Relaxed point defects in La3Ga5O12 (Ia-3d)

Each is one defect in a periodic cell, named by the atoms that it adds and removes. Nearby atoms may have rearranged, and its site needn't be the most stable one. Unless it was free, the lattice is the bulk crystal's, which may come from another functional.

One interstitial Se atom (Ga20La12O48Se, charge -2), loosely relaxed in r2SCAN:
81
Lattice="6.3306 6.3306 -6.3306 6.3306 6.3306 6.3306 6.3306 -6.3306 -6.3306" pbc="T T T"
Se 11.985 0.993 -10.872
Ga 10.929 -0.16 -9.142
O 14.097 2.572 -9.135
O 9.875 1.553 -8.951
Ga 12.71 3.164 -8.023
O 9.589 -0.474 -7.921
O 8.903 3.626 -7.672
O 7.119 -4.345 -6.806
O 12.072 1.861 -6.842
O 13.357 4.452 -6.794
La 9.494 1.465 -6.473
Ga 9.651 -1.593 -6.447
La 15.926 4.772 -6.378
Ga 9.566 4.711 -6.346
O 8.02 -0.69 -6.137
O 7.022 1.927 -5.997
O 14.623 6.73 -5.769
O 8.283 5.922 -5.745
O 10.932 -0.414 -5.649
O 15.211 2.772 -5.102
O 10.203 3.5 -5.1
O 9.155 -2.845 -5.048
La 6.779 -2.665 -4.854
Ga 6.377 3.223 -4.806
La 12.72 3.168 -4.83
O 13.123 0.69 -4.537
O 12.332 5.676 -4.514
O 6.564 -0.367 -4.278
O 16.293 4.938 -3.976
O 9.138 1.333 -3.853
O 10.006 7.598 -3.767
O 5.114 2.541 -3.629
O 7.685 3.846 -3.63
O 13.971 8.903 -3.614
La 11.096 0.014 -3.266
La 14.366 6.416 -3.322
Ga 3.214 3.199 -3.203
Ga 9.561 3.169 -3.245
Ga 11.2 6.308 -3.178
La 7.985 6.358 -3.174
Ga 9.625 9.483 -3.165
La 4.728 0.039 -3.082
Ga 7.952 0.104 -3.149
O 5.166 -2.437 -2.902
O 11.443 2.555 -2.838
O 14 3.86 -2.834
O 9.101 -1.272 -2.627
O 2.763 1.35 -2.582
O 9.965 5.039 -2.607
O 12.422 6.949 -1.904
O 6.793 0.691 -1.816
O 6.098 5.607 -1.836
La 6.414 3.144 -1.616
Ga 12.713 3.224 -1.642
La 12.779 9.519 -1.649
O 8.918 2.786 -1.403
O 3.955 3.373 -1.326
O 10.236 9.122 -1.322
O 10.793 0.413 -0.864
O 8.255 6.765 -0.699
O 4.536 -0.421 -0.635
O 11.985 4.504 -0.48
Ga 9.58 1.611 -0.096
La 9.563 4.776 -0.069
Ga 9.533 7.949 -0.054
Ga 6.408 -0.01 -0.027
La 3.246 1.557 0.007
Ga 6.397 6.323 -0.024
Ga 12.643 6.433 0.012
O 12.108 10.807 0.273
O 5.759 1.858 0.399
O 7.048 4.458 0.379
O 10.817 6.778 0.581
O 9.961 2.906 1.159
Ga 6.366 3.189 1.542
O 9.138 5.1 2.476
O 5.117 3.838 2.777
Ga 9.576 3.26 3.053
Ga 7.957 6.394 3.073
O 6.796 5.732 4.36
Ga 6.471 6.346 6.136

One interstitial Se atom (Ga20La12O48Se), loosely relaxed in r2SCAN:
81
Lattice="6.3306 6.3306 -6.3306 6.3306 6.3306 6.3306 6.3306 -6.3306 -6.3306" pbc="T T T"
O 12.18 0.984 -10.715
Ga 9.498 -3.139 -9.488
Ga 11.078 0.088 -9.513
O 13.978 2.589 -9.097
O 9.851 1.329 -8.84
Ga 12.675 3.194 -7.918
O 8.959 3.63 -7.635
O 8.191 -0.421 -7.003
O 7.029 -4.277 -6.763
O 12.026 1.895 -6.767
O 13.308 4.471 -6.712
Ga 9.494 -1.559 -6.359
Ga 12.673 0.045 -6.372
La 9.499 1.586 -6.367
Ga 9.764 4.711 -6.346
La 15.765 4.754 -6.346
O 7.04 1.758 -5.981
O 10.805 -0.379 -5.757
Se 6.981 4.976 -5.562
O 14.521 6.765 -5.64
O 8.698 5.976 -5.463
O 8.889 -2.722 -5.033
O 15.188 2.788 -5.019
O 10.215 3.489 -5.033
La 12.678 3.158 -4.753
La 6.361 -3.043 -4.721
Ga 6.282 2.734 -4.626
O 13.058 0.698 -4.539
O 12.242 5.707 -4.479
O 6.716 -0.571 -4.438
O 9.155 1.254 -3.831
O 16.24 5.084 -3.785
O 9.926 7.709 -3.784
O 7.608 3.411 -3.457
O 13.958 8.909 -3.521
O 4.978 2.387 -3.393
La 11.06 -0.033 -3.3
Ga 3.171 -3.127 -3.158
Ga 9.517 -3.126 -3.162
Ga 11.054 6.348 -3.191
La 14.235 6.363 -3.168
La 4.73 -0.013 -3.115
Ga 7.927 0.029 -3.146
Ga 9.503 3.132 -3.142
La 7.907 6.483 -3.115
O 5.052 -2.491 -2.76
O 13.965 3.873 -2.805
O 11.382 2.554 -2.744
O 9.835 5.06 -2.57
O 9.1 -1.282 -2.526
O 2.728 1.326 -2.493
O 5.952 5.733 -1.905
O 12.245 6.984 -1.893
O 6.787 0.671 -1.838
Ga 12.655 3.316 -1.63
La 6.339 3.22 -1.539
La 12.644 9.517 -1.547
O 3.806 3.594 -1.302
O 10.101 9.121 -1.336
O 8.876 2.837 -1.245
O 4.584 -0.349 -0.685
O 10.659 0.477 -0.69
O 8.221 6.784 -0.649
O 11.99 4.529 -0.408
Ga 12.44 0.479 -0.28
Ga 6.379 0.042 0.008
La 3.273 1.646 0.024
La 9.495 4.814 0.002
Ga 12.66 6.329 -0.036
Ga 9.529 7.968 0.002
Ga 9.42 1.664 0.059
O 5.728 1.916 0.432
O 6.985 4.521 0.42
O 11.589 10.205 0.562
O 10.816 6.795 0.651
O 10.101 2.85 1.314
Ga 6.363 3.222 1.609
O 9.085 5.089 2.516
O 5.059 3.844 2.782
Ga 7.905 6.41 3.099
O 6.642 5.868 4.345

One interstitial Se atom (Ga20La12O48Se, charge +2), loosely relaxed in r2SCAN:
81
Lattice="6.3306 6.3306 -6.3306 6.3306 6.3306 6.3306 6.3306 -6.3306 -6.3306" pbc="T T T"
O 12.231 0.654 -10.787
Ga 11.019 -0.004 -9.571
Ga 9.613 3.017 -9.596
O 13.96 2.558 -9.136
O 9.874 1.289 -8.848
Ga 12.697 3.303 -7.988
O 8.832 3.878 -7.569
O 8.14 -0.356 -7.001
O 11.828 2.095 -6.9
O 6.935 -4.5 -6.705
Ga 12.39 0.319 -6.697
O 13.329 4.508 -6.729
Ga 9.424 -1.565 -6.397
La 9.388 1.637 -6.311
La 15.774 4.752 -6.331
Ga 18.867 6.326 -6.245
Ga 9.619 4.818 -6.107
O 10.714 -0.349 -5.876
O 6.94 1.87 -5.881
O 8.213 5.961 -5.684
O 14.49 6.759 -5.659
O 8.851 -2.729 -5.064
O 15.142 2.71 -4.982
O 10.133 3.523 -4.952
O 12.708 0.831 -4.853
La 6.357 -3.139 -4.785
La 12.6 3.272 -4.763
Ga 6.283 3.151 -4.685
O 6.727 -0.62 -4.477
O 12.239 5.729 -4.443
O 9.118 1.285 -3.805
O 16.144 5.07 -3.832
O 9.883 7.643 -3.805
O 4.974 2.523 -3.478
O 7.594 3.776 -3.524
O 13.95 8.858 -3.408
Ga 9.455 -3.136 -3.178
La 4.77 0.032 -3.18
Ga 7.908 0.017 -3.174
La 11.104 -0.012 -3.155
Ga 15.807 3.25 -3.195
La 7.909 6.339 -3.212
Ga 11.043 6.345 -3.155
Ga 9.468 3.122 -3.122
La 14.179 6.341 -3.136
O 5.069 -2.499 -2.843
O 11.351 2.504 -2.753
O 13.951 3.749 -2.778
O 9.103 -1.268 -2.544
O 9.871 5.028 -2.542
O 2.709 0.882 -2.293
O 5.867 5.663 -1.95
O 6.726 0.688 -1.88
O 12.201 6.963 -1.842
Ga 12.67 3.1 -1.587
La 6.3 3.202 -1.556
La 12.46 9.406 -1.472
O 8.787 2.797 -1.283
O 3.739 3.547 -1.346
O 10.041 9.093 -1.276
O 8.065 6.773 -0.781
O 10.714 0.381 -0.652
O 4.537 -0.377 -0.544
O 12.036 4.455 -0.437
La 9.637 4.748 -0.114
Ga 6.361 0.053 -0.002
La 3.166 1.615 0.023
Ga 9.44 1.573 -0.035
Ga 12.644 6.323 0.008
Ga 9.386 7.882 -0.004
O 5.747 1.977 0.407
O 11.907 10.757 0.528
O 10.754 6.743 0.613
O 7.085 4.619 0.767
O 10.156 2.733 1.212
Ga 6.329 3.108 1.73
Se 7.715 6.002 1.869
O 9.268 4.815 2.618
O 4.997 3.807 2.803
Ga 8.282 5.528 4.24
O 6.522 5.543 4.692

One interstitial Se atom (Ga20La12O48Se, charge +4), loosely relaxed in r2SCAN:
81
Lattice="6.3306 6.3306 -6.3306 6.3306 6.3306 6.3306 6.3306 -6.3306 -6.3306" pbc="T T T"
O 12.345 0.658 -10.95
Ga 11.457 -0.823 -10.355
O 14.091 2.5 -9.164
O 9.991 1.415 -8.715
O 12.009 -0.393 -8.501
Se 11.692 1.44 -8.541
Ga 13.342 3.971 -8.319
O 8.878 3.568 -7.638
O 8.205 -0.392 -6.981
O 11.891 1.681 -6.855
O 7.013 -4.395 -6.821
O 13.339 4.526 -6.613
Ga 9.522 -1.579 -6.378
Ga 9.553 4.758 -6.355
La 15.758 4.734 -6.334
La 9.336 1.587 -6.168
Ga 12.651 6.378 -6.242
O 6.948 1.868 -5.932
O 8.226 5.94 -5.751
O 10.799 -0.393 -5.668
O 5.649 4.5 -5.599
O 14.543 6.767 -5.646
O 8.905 -2.762 -5.062
O 15.129 2.72 -5.061
O 10.123 3.572 -5.02
La 6.377 -3.123 -4.865
La 12.634 3.174 -4.793
Ga 6.384 3.033 -4.658
O 6.694 -0.579 -4.517
O 12.987 0.66 -4.358
O 12.332 5.668 -4.42
O 16.104 4.956 -3.884
O 9.078 1.335 -3.763
O 9.986 7.578 -3.848
O 5.035 2.524 -3.507
O 7.612 3.833 -3.493
O 13.904 8.864 -3.49
La 8.076 6.33 -3.254
Ga 9.582 9.401 -3.254
La 4.71 0.023 -3.192
Ga 7.822 0.128 -3.222
Ga 15.755 3.107 -3.172
La 10.998 0.004 -3.102
Ga 9.544 3.208 -3.109
Ga 11.158 6.312 -3.145
La 14.294 6.322 -3.146
O 11.355 2.512 -2.8
O 13.931 3.818 -2.842
O 5.306 -2.417 -2.742
O 8.713 -1.362 -2.492
O 2.747 1.294 -2.514
O 9.93 5.057 -2.499
O 6.68 0.659 -1.86
O 12.308 7.002 -1.863
Ga 12.649 3.205 -1.656
La 6.362 3.065 -1.527
La 12.618 9.501 -1.523
O 8.899 2.766 -1.259
O 3.829 3.583 -1.346
O 10.115 9.114 -1.309
O 4.507 -0.378 -0.626
O 10.793 0.367 -0.612
O 8.066 6.685 -0.633
O 11.996 4.461 -0.44
Ga 12.761 0.133 -0.124
Ga 12.612 6.311 -0.051
La 3.199 1.599 -0.04
La 9.501 4.747 -0.005
Ga 9.425 7.896 -0.04
Ga 9.522 1.591 0.062
Ga 6.373 6.208 0.278
O 5.689 1.872 0.446
O 6.937 4.415 0.418
O 10.747 6.733 0.582
O 10.13 2.79 1.406
Ga 6.286 3.147 1.637
O 9.047 5.082 2.526
O 5.011 3.848 2.817
Ga 9.318 3.304 3.136
Ga 7.879 6.355 3.23
O 6.68 5.657 4.48

One interstitial Se atom (Ga20La12O48Se, charge -1, atomic moments summing to 0.9 μB), loosely relaxed in r2SCAN:
81
Lattice="6.3306 6.3306 -6.3306 6.3306 6.3306 6.3306 6.3306 -6.3306 -6.3306" pbc="T T T"
Se 11.948 0.855 -10.85
O 14.079 2.569 -9.145
Ga 10.847 -0.176 -9.041
O 9.871 1.509 -8.905
Ga 12.719 3.172 -8.006
O 9.38 -0.495 -7.825
O 8.918 3.627 -7.684
O 7.088 -4.362 -6.813
O 12.075 1.873 -6.822
O 13.371 4.465 -6.792
Ga 9.732 -1.623 -6.381
La 9.507 1.541 -6.438
Ga 9.573 4.739 -6.37
La 15.956 4.78 -6.366
O 8.055 -0.546 -6.137
O 6.992 1.924 -6.014
O 8.282 5.938 -5.756
O 14.637 6.744 -5.784
O 10.94 -0.392 -5.636
O 9.079 -2.812 -5.058
O 15.219 2.78 -5.101
O 10.203 3.54 -5.103
La 6.646 -2.824 -4.852
Ga 6.375 3.228 -4.813
La 12.726 3.179 -4.822
O 13.147 0.697 -4.525
O 12.319 5.687 -4.53
O 6.685 -0.465 -4.369
O 9.146 1.332 -3.852
O 16.257 4.951 -3.878
O 9.98 7.609 -3.798
O 5.115 2.541 -3.63
O 7.682 3.847 -3.631
O 14.009 8.909 -3.628
La 14.323 6.434 -3.352
Ga 3.263 -3.089 -3.261
La 11.125 0.025 -3.251
Ga 3.201 3.181 -3.192
Ga 9.56 3.179 -3.245
Ga 11.17 6.318 -3.206
La 4.773 0.054 -3.146
Ga 7.989 0.076 -3.142
La 7.984 6.343 -3.144
O 5.162 -2.446 -2.888
O 11.431 2.565 -2.844
O 13.993 3.841 -2.833
O 9.144 -1.276 -2.601
O 2.804 1.331 -2.575
O 9.963 5.044 -2.597
O 6.791 0.671 -1.859
O 12.397 6.965 -1.931
O 6.025 5.612 -1.787
Ga 12.704 3.224 -1.654
La 12.779 9.528 -1.66
La 6.427 3.137 -1.627
O 8.924 2.789 -1.392
O 3.98 3.392 -1.311
O 10.226 9.117 -1.333
O 10.819 0.424 -0.879
O 4.54 -0.402 -0.677
O 8.248 6.764 -0.697
O 12.03 4.543 -0.489
Ga 6.406 -0.007 -0.051
Ga 9.612 1.619 -0.092
La 9.547 4.775 -0.075
Ga 9.52 7.957 -0.059
La 3.257 1.559 -0.009
Ga 6.412 6.337 -0.002
Ga 12.579 6.459 -0.047
O 12.106 10.8 0.257
O 5.777 1.857 0.387
O 7.064 4.462 0.374
O 10.804 6.779 0.595
O 10.06 2.912 1.165
Ga 6.39 3.187 1.533
O 9.174 5.092 2.472
O 5.116 3.821 2.745
Ga 7.988 6.379 3.071
Ga 3.277 3.163 3.153
O 6.817 5.717 4.347
Ga 6.475 6.339 6.119

One interstitial Se atom (Ga20La12O48Se, charge +1, atomic moments summing to 0.8 μB), loosely relaxed in r2SCAN:
81
Lattice="6.3306 6.3306 -6.3306 6.3306 6.3306 6.3306 6.3306 -6.3306 -6.3306" pbc="T T T"
O 12.198 0.878 -10.76
Ga 9.481 -3.149 -9.475
Ga 11.065 0.056 -9.504
O 13.977 2.582 -9.095
O 9.86 1.321 -8.86
Ga 12.677 3.186 -7.908
O 9.001 3.619 -7.639
O 8.192 -0.421 -7.002
O 12.033 1.885 -6.751
O 7.019 -4.286 -6.727
O 13.304 4.47 -6.71
La 9.493 1.584 -6.364
Ga 9.873 4.677 -6.373
Ga 9.496 -1.559 -6.348
Ga 12.661 0.037 -6.34
La 15.755 4.758 -6.344
O 7.023 1.763 -5.983
Se 7.127 4.952 -5.752
O 10.793 -0.373 -5.725
O 14.508 6.767 -5.651
O 8.754 5.899 -5.444
O 8.88 -2.728 -5.031
O 15.2 2.787 -5.018
O 10.249 3.474 -5.028
La 6.372 -3.016 -4.703
Ga 6.239 2.745 -4.66
La 12.696 3.141 -4.741
O 13.051 0.668 -4.483
O 12.241 5.701 -4.491
O 6.72 -0.576 -4.44
O 9.114 1.314 -3.808
O 16.235 5.061 -3.792
O 9.919 7.706 -3.783
O 7.567 3.64 -3.59
O 13.955 8.901 -3.541
O 4.973 2.398 -3.407
Ga 3.175 -3.134 -3.168
Ga 9.515 -3.116 -3.17
La 11.05 0.004 -3.25
Ga 9.509 3.171 -3.161
Ga 11.056 6.341 -3.211
La 14.241 6.349 -3.176
La 4.723 -0.012 -3.124
Ga 7.923 0.038 -3.146
La 7.923 6.497 -3.066
O 5.061 -2.498 -2.763
O 13.964 3.861 -2.788
O 11.379 2.554 -2.726
O 9.837 5.065 -2.567
O 9.099 -1.272 -2.53
O 2.722 1.314 -2.473
O 6.781 0.698 -1.852
O 5.948 5.741 -1.898
O 12.244 6.967 -1.9
La 6.327 3.233 -1.562
Ga 12.656 3.302 -1.611
La 12.601 9.432 -1.609
O 8.83 2.854 -1.291
O 3.809 3.59 -1.295
O 10.108 9.124 -1.326
O 4.598 -0.327 -0.703
O 10.638 0.484 -0.669
O 8.212 6.783 -0.633
O 11.987 4.521 -0.395
Ga 12.373 0.516 -0.106
Ga 6.381 0.054 -0.002
La 3.264 1.641 0.022
Ga 9.375 1.679 0.031
La 9.492 4.814 0.011
Ga 12.664 6.317 -0.033
Ga 9.523 7.96 0.007
O 5.719 1.931 0.41
O 6.98 4.519 0.4
O 11.678 10.312 0.542
O 10.818 6.795 0.651
O 10.107 2.834 1.291
Ga 6.357 3.228 1.591
O 9.077 5.076 2.527
O 5.054 3.855 2.769
Ga 7.893 6.373 3.162
O 6.628 5.827 4.441

One interstitial Se atom (Ga20La12O48Se, charge +3, atomic moments summing to 0.8 μB), loosely relaxed in r2SCAN:
81
Lattice="6.3306 6.3306 -6.3306 6.3306 6.3306 6.3306 6.3306 -6.3306 -6.3306" pbc="T T T"
O 12.242 0.628 -10.801
Ga 11.022 -0.014 -9.567
Ga 9.561 3.027 -9.554
O 13.934 2.546 -9.133
O 9.882 1.281 -8.854
Ga 12.665 3.291 -7.983
O 8.873 3.819 -7.531
O 8.145 -0.351 -6.994
O 11.866 2.061 -6.855
O 6.918 -4.522 -6.692
Ga 12.392 0.282 -6.666
O 13.314 4.496 -6.731
Ga 9.425 -1.558 -6.391
Ga 6.321 -0.002 -6.318
La 9.379 1.636 -6.318
La 15.758 4.744 -6.333
Ga 18.791 6.347 -6.29
Ga 9.736 4.774 -6.104
O 8.261 5.925 -5.961
O 10.733 -0.36 -5.852
O 6.922 1.875 -5.893
O 14.486 6.754 -5.657
O 8.829 -2.718 -5.061
O 15.153 2.689 -4.989
O 10.176 3.499 -4.93
La 6.34 -3.14 -4.776
O 12.756 0.775 -4.777
Ga 6.279 3.172 -4.71
La 12.629 3.255 -4.747
O 6.703 -0.63 -4.475
O 12.239 5.726 -4.459
O 9.08 1.286 -3.821
O 16.152 5.057 -3.839
O 9.858 7.63 -3.825
O 7.597 3.811 -3.563
O 4.983 2.526 -3.495
O 13.944 8.825 -3.408
Ga 9.434 -3.128 -3.182
La 4.757 0.038 -3.176
Ga 7.883 0.009 -3.178
La 11.038 -0.008 -3.17
Ga 15.805 3.231 -3.187
La 7.903 6.346 -3.224
Ga 11.051 6.354 -3.177
Ga 9.454 3.101 -3.138
La 14.183 6.324 -3.131
O 5.017 -2.489 -2.835
O 13.961 3.733 -2.771
O 11.342 2.495 -2.745
O 9.869 5.029 -2.587
O 9.074 -1.275 -2.54
O 2.706 0.94 -2.298
O 6.711 0.694 -1.887
O 5.889 5.669 -1.944
Ga 1.977 -0.705 -1.777
O 12.188 6.954 -1.842
Ga 12.682 3.066 -1.591
La 6.299 3.203 -1.585
La 12.465 9.411 -1.5
O 8.772 2.792 -1.298
O 3.755 3.565 -1.341
O 10.043 9.091 -1.298
O 8.087 6.733 -0.749
O 4.562 -0.363 -0.566
O 10.68 0.404 -0.646
O 12.063 4.443 -0.451
La 9.702 4.738 -0.228
Ga 6.378 0.051 -0.011
Ga 9.413 1.598 -0.007
La 3.206 1.656 0.035
Ga 9.417 7.887 -0.025
O 5.767 2.01 0.397
O 11.924 10.782 0.478
O 10.748 6.722 0.621
O 7.162 4.674 0.862
O 10.101 2.8 1.235
Ga 6.34 3.118 1.737
Se 7.847 6.041 1.873
O 4.982 3.802 2.784
O 9.075 4.859 2.791
O 6.497 5.569 4.575
